Relaxed structures: R-3m CdCN2(11-20) on P63/mmc MoTe2(0001)

3 cells of CdCN2(11-20) on 8 of MoTe2(0001), with [1-100] along [1-100]; the film is strained by +0.4% and −2.8% in the plane and +1.5% along its normal. The learned potential PET-MAD placed the film on the substrate, for up to three pairs of terminations. DFT then relaxed up to 6 Å on each side of the interface, with the rest of the substrate held and the rest of the film rigid, and the same atoms of each slab alone.

The interface (33 C, 33 Cd, 32 Mo, 66 N and 64 Te atoms), relaxed in r2SCAN+rVV10:
228
Lattice="0 6.1415 0 -14.1833 0 0 0 0 60.48" pbc="T T F"
Te -12.415 1.024 7.363
Te -8.869 1.024 7.363
Te -5.324 1.024 7.363
Te -1.778 1.024 7.363
Te -10.642 4.094 7.363
Te -7.097 4.094 7.363
Te -3.551 4.094 7.363
Te -0.005 4.094 7.363
Mo -10.644 2.048 9.153
Mo -7.099 2.048 9.153
Mo -3.553 2.048 9.153
Mo -0.007 2.048 9.153
Mo -12.417 5.119 9.153
Mo -8.871 5.119 9.153
Mo -5.326 5.119 9.153
Mo -1.78 5.119 9.153
Te -12.416 1.024 10.947
Te -8.87 1.024 10.947
Te -5.325 1.024 10.947
Te -1.779 1.024 10.947
Te -10.643 4.094 10.947
Te -7.098 4.094 10.947
Te -3.552 4.094 10.947
Te -0.006 4.094 10.947
Te -10.637 2.047 14.425
Te -7.092 2.047 14.425
Te -3.546 2.047 14.425
Te 0 2.047 14.425
Te -12.41 5.118 14.425
Te -8.865 5.118 14.425
Te -5.319 5.118 14.425
Te -1.773 5.118 14.425
Mo -12.41 1.024 16.22
Mo -8.865 1.024 16.22
Mo -5.319 1.024 16.22
Mo -1.773 1.024 16.22
Mo -10.637 4.094 16.22
Mo -7.092 4.094 16.22
Mo -3.546 4.094 16.22
Mo 0 4.094 16.22
Te -10.637 2.047 18.015
Te -7.092 2.047 18.015
Te -3.546 2.047 18.015
Te 0 2.047 18.015
Te -12.41 5.118 18.015
Te -8.865 5.118 18.015
Te -5.319 5.118 18.015
Te -1.773 5.118 18.015
Te -12.41 1.024 21.544
Te -8.865 1.024 21.544
Te -5.319 1.024 21.544
Te -1.773 1.024 21.544
Te -10.637 4.094 21.544
Te -7.092 4.094 21.544
Te -3.546 4.094 21.544
Te 0 4.094 21.544
Mo -10.637 2.047 23.34
Mo -7.092 2.047 23.34
Mo -3.546 2.047 23.34
Mo 0 2.047 23.34
Mo -12.41 5.118 23.34
Mo -8.865 5.118 23.34
Mo -5.319 5.118 23.34
Mo -1.773 5.118 23.34
Te -12.41 1.024 25.135
Te -8.865 1.024 25.135
Te -5.319 1.024 25.135
Te -1.773 1.024 25.135
Te -10.637 4.094 25.135
Te -7.092 4.094 25.135
Te -3.546 4.094 25.135
Te 0 4.094 25.135
Te -14.179 2.044 28.612
Te -3.54 2.048 28.632
Te -10.639 2.055 28.61
Te -7.079 2.066 28.617
Te -12.41 5.129 28.606
Te -8.845 5.127 28.624
Te -5.32 5.124 28.621
Te -1.77 5.116 28.618
Mo -12.417 1.027 30.413
Mo -8.851 1.049 30.402
Mo -5.326 1.024 30.414
Mo -1.754 1.019 30.416
Mo -14.168 4.088 30.402
Mo -10.641 4.112 30.393
Mo -7.076 4.098 30.433
Mo -3.554 4.108 30.416
Te -7.092 2.045 32.227
Te -3.536 2.045 32.183
Te -14.177 2.055 32.22
Te -10.633 2.07 32.167
Te -12.402 5.117 32.207
Te -8.871 5.143 32.182
Te -5.312 5.14 32.227
Te -1.761 5.097 32.183
N -0.214 5.585 35.232
N -9.693 1.458 35.308
C -10.9 1.668 35.292
Cd -3.793 1.685 35.317
N -12.109 1.878 35.262
N -4.952 3.535 35.259
Cd -13.252 3.732 35.302
C -6.166 3.713 35.267
N -7.378 3.894 35.268
Cd -8.539 5.746 35.311
C -1.426 5.779 35.279
N -2.635 5.973 35.308
Cd -13.265 0.658 36.927
Cd -8.531 2.687 36.939
Cd -3.813 4.748 36.935
C -6.172 0.646 37.018
N -4.949 0.626 37.014
N -7.394 0.665 37.02
N -2.664 2.738 37.031
C -1.442 2.707 37.022
N -0.219 2.676 37.012
C -10.902 4.743 37.025
N -9.68 4.698 37.025
N -12.124 4.787 37.025
N -12.132 1.685 38.768
C -10.906 1.674 38.774
N -9.679 1.662 38.777
Cd -3.814 1.675 38.808
Cd -13.27 3.725 38.806
N -7.404 3.722 38.771
C -6.177 3.72 38.771
N -4.951 3.718 38.767
Cd -8.541 5.765 38.808
N -2.677 5.778 38.777
C -1.451 5.773 38.771
N -0.224 5.768 38.76
N -4.957 0.624 40.566
Cd -13.27 0.651 40.563
N -7.4 0.678 40.561
C -6.178 0.651 40.564
Cd -8.542 2.699 40.563
N -2.673 2.726 40.561
C -1.45 2.698 40.564
N -0.229 2.671 40.566
C -10.906 4.746 40.564
N -9.684 4.718 40.566
Cd -3.814 4.746 40.563
N -12.128 4.773 40.561
N -9.684 1.648 42.36
N -12.128 1.702 42.354
C -10.906 1.675 42.357
Cd -3.814 1.675 42.356
Cd -13.27 3.722 42.356
N -7.4 3.749 42.354
C -6.178 3.722 42.357
N -4.957 3.695 42.36
N -0.229 5.742 42.36
Cd -8.542 5.769 42.356
N -2.673 5.796 42.354
C -1.45 5.769 42.357
Cd -13.27 0.651 44.149
N -7.4 0.678 44.148
Cd -8.542 2.699 44.149
N -2.673 2.726 44.148
Cd -3.814 4.746 44.149
N -12.128 4.773 44.148
N -4.957 0.624 44.153
C -6.178 0.651 44.151
C -1.45 2.698 44.151
N -0.229 2.671 44.153
C -10.906 4.746 44.151
N -9.684 4.718 44.153
N -9.684 1.648 45.947
N -12.128 1.702 45.941
C -10.906 1.675 45.944
Cd -3.814 1.675 45.943
Cd -13.27 3.722 45.943
N -7.4 3.749 45.941
C -6.178 3.722 45.944
N -4.957 3.695 45.947
N -0.229 5.742 45.947
Cd -8.542 5.769 45.943
N -2.673 5.796 45.941
C -1.45 5.769 45.944
N -4.957 0.624 47.74
Cd -13.27 0.651 47.736
N -7.4 0.678 47.734
C -6.178 0.651 47.737
Cd -8.542 2.699 47.736
N -2.673 2.726 47.734
C -1.45 2.698 47.737
N -0.229 2.671 47.74
C -10.906 4.746 47.737
N -9.684 4.718 47.74
Cd -3.814 4.746 47.736
N -12.128 4.773 47.734
N -12.127 1.694 49.531
C -10.901 1.675 49.536
N -9.676 1.657 49.55
Cd -3.809 1.675 49.474
Cd -13.265 3.722 49.474
N -7.399 3.741 49.531
C -6.173 3.723 49.536
N -4.948 3.705 49.55
Cd -8.537 5.769 49.474
N -2.671 5.788 49.531
C -1.445 5.77 49.536
N -0.22 5.752 49.55
N -4.945 0.556 51.243
N -7.378 0.748 51.214
C -6.161 0.651 51.241
N -0.217 2.603 51.243
C -1.433 2.699 51.241
N -2.65 2.795 51.214
C -10.889 4.746 51.241
N -9.673 4.651 51.243
N -12.106 4.842 51.214
Cd -13.25 0.653 51.438
Cd -8.522 2.7 51.438
Cd -3.794 4.747 51.438
Cd -3.786 1.678 52.892
Cd -13.242 3.725 52.892
Cd -8.514 5.772 52.892
N -9.667 1.439 53.126
C -10.872 1.678 53.123
N -12.075 1.916 53.096
N -4.94 3.487 53.126
C -6.144 3.725 53.123
N -7.348 3.964 53.096
N -0.212 5.534 53.126
C -1.416 5.772 53.123
N -2.62 6.011 53.096

The strained slab of R-3m CdCN2(11-20) alone (33 C, 33 Cd and 66 N atoms), relaxed in r2SCAN+rVV10:
132
Lattice="0 6.1415 0 -14.1833 0 0 0 0 32" pbc="T T F"
C -10.898 1.678 7.043
C -6.17 3.725 7.043
C -1.442 5.772 7.043
N -9.694 1.438 7.062
N -12.101 1.918 7.069
N -4.966 3.486 7.062
N -7.374 3.965 7.069
N -0.238 5.533 7.062
N -2.646 6.013 7.069
Cd -3.808 1.677 7.206
Cd -13.263 3.724 7.206
Cd -8.536 5.771 7.206
Cd -13.266 0.653 8.745
Cd -8.538 2.7 8.745
Cd -3.811 4.748 8.745
N -4.954 0.599 8.89
N -7.396 0.708 8.897
C -6.175 0.653 8.893
N -0.226 2.646 8.89
C -1.447 2.7 8.893
N -2.668 2.755 8.897
C -10.903 4.747 8.893
N -9.682 4.693 8.89
N -12.124 4.802 8.897
N -12.135 1.682 10.612
C -10.908 1.677 10.613
N -9.681 1.671 10.607
N -7.407 3.729 10.612
C -6.18 3.724 10.613
N -4.954 3.718 10.607
N -2.679 5.776 10.612
C -1.453 5.771 10.613
N -0.226 5.766 10.607
Cd -3.817 1.676 10.666
Cd -13.272 3.723 10.666
Cd -8.544 5.77 10.666
N -4.961 0.625 12.415
Cd -13.274 0.652 12.412
N -7.405 0.679 12.41
C -6.182 0.652 12.413
Cd -8.546 2.7 12.412
N -2.677 2.727 12.41
C -1.455 2.699 12.413
N -0.233 2.672 12.415
C -10.91 4.747 12.413
N -9.688 4.719 12.415
Cd -3.818 4.747 12.412
N -12.132 4.774 12.41
N -9.688 1.649 14.209
N -12.132 1.703 14.203
C -10.91 1.676 14.206
Cd -3.818 1.676 14.205
Cd -13.274 3.723 14.205
C -6.182 3.723 14.206
N -4.961 3.696 14.209
N -7.405 3.75 14.203
N -0.233 5.743 14.209
Cd -8.546 5.77 14.205
N -2.677 5.797 14.203
C -1.455 5.77 14.206
N -4.961 0.625 16.002
Cd -13.274 0.652 15.998
N -7.405 0.679 15.997
C -6.182 0.652 15.999
Cd -8.546 2.7 15.998
N -2.677 2.727 15.997
C -1.455 2.699 15.999
N -0.233 2.672 16.002
C -10.91 4.747 15.999
N -9.688 4.719 16.002
Cd -3.818 4.747 15.998
N -12.132 4.774 15.997
N -9.688 1.649 17.795
N -12.132 1.703 17.79
C -10.91 1.676 17.793
Cd -3.818 1.676 17.792
Cd -13.274 3.723 17.792
C -6.182 3.723 17.793
N -4.961 3.696 17.795
N -7.405 3.75 17.79
N -0.233 5.743 17.795
Cd -8.546 5.77 17.792
N -2.677 5.797 17.79
C -1.455 5.77 17.793
N -4.961 0.625 19.589
Cd -13.274 0.652 19.585
N -7.405 0.679 19.583
C -6.182 0.652 19.586
Cd -8.546 2.7 19.585
N -2.677 2.727 19.583
C -1.455 2.699 19.586
N -0.233 2.672 19.589
C -10.91 4.747 19.586
N -9.688 4.719 19.589
Cd -3.818 4.747 19.585
N -12.132 4.774 19.583
Cd -3.813 1.676 21.323
Cd -13.269 3.723 21.323
Cd -8.541 5.77 21.323
N -12.131 1.695 21.38
C -10.905 1.677 21.385
N -9.68 1.659 21.399
N -7.403 3.742 21.38
C -6.177 3.724 21.385
N -4.952 3.706 21.399
N -2.675 5.789 21.38
C -1.449 5.771 21.385
N -0.224 5.753 21.399
N -4.949 0.557 23.092
N -7.382 0.749 23.063
C -6.165 0.652 23.09
N -0.221 2.604 23.092
C -1.437 2.7 23.09
N -2.654 2.796 23.063
C -10.893 4.747 23.09
N -9.677 4.652 23.092
N -12.11 4.843 23.063
Cd -13.254 0.654 23.287
Cd -8.526 2.701 23.287
Cd -3.798 4.748 23.287
Cd -3.79 1.679 24.741
Cd -13.246 3.726 24.741
Cd -8.518 5.773 24.741
N -12.08 1.917 24.945
N -7.352 3.965 24.945
N -2.624 6.012 24.945
N -9.672 1.44 24.975
C -10.876 1.679 24.972
N -4.944 3.488 24.975
C -6.148 3.726 24.972
N -0.216 5.535 24.975
C -1.42 5.773 24.972
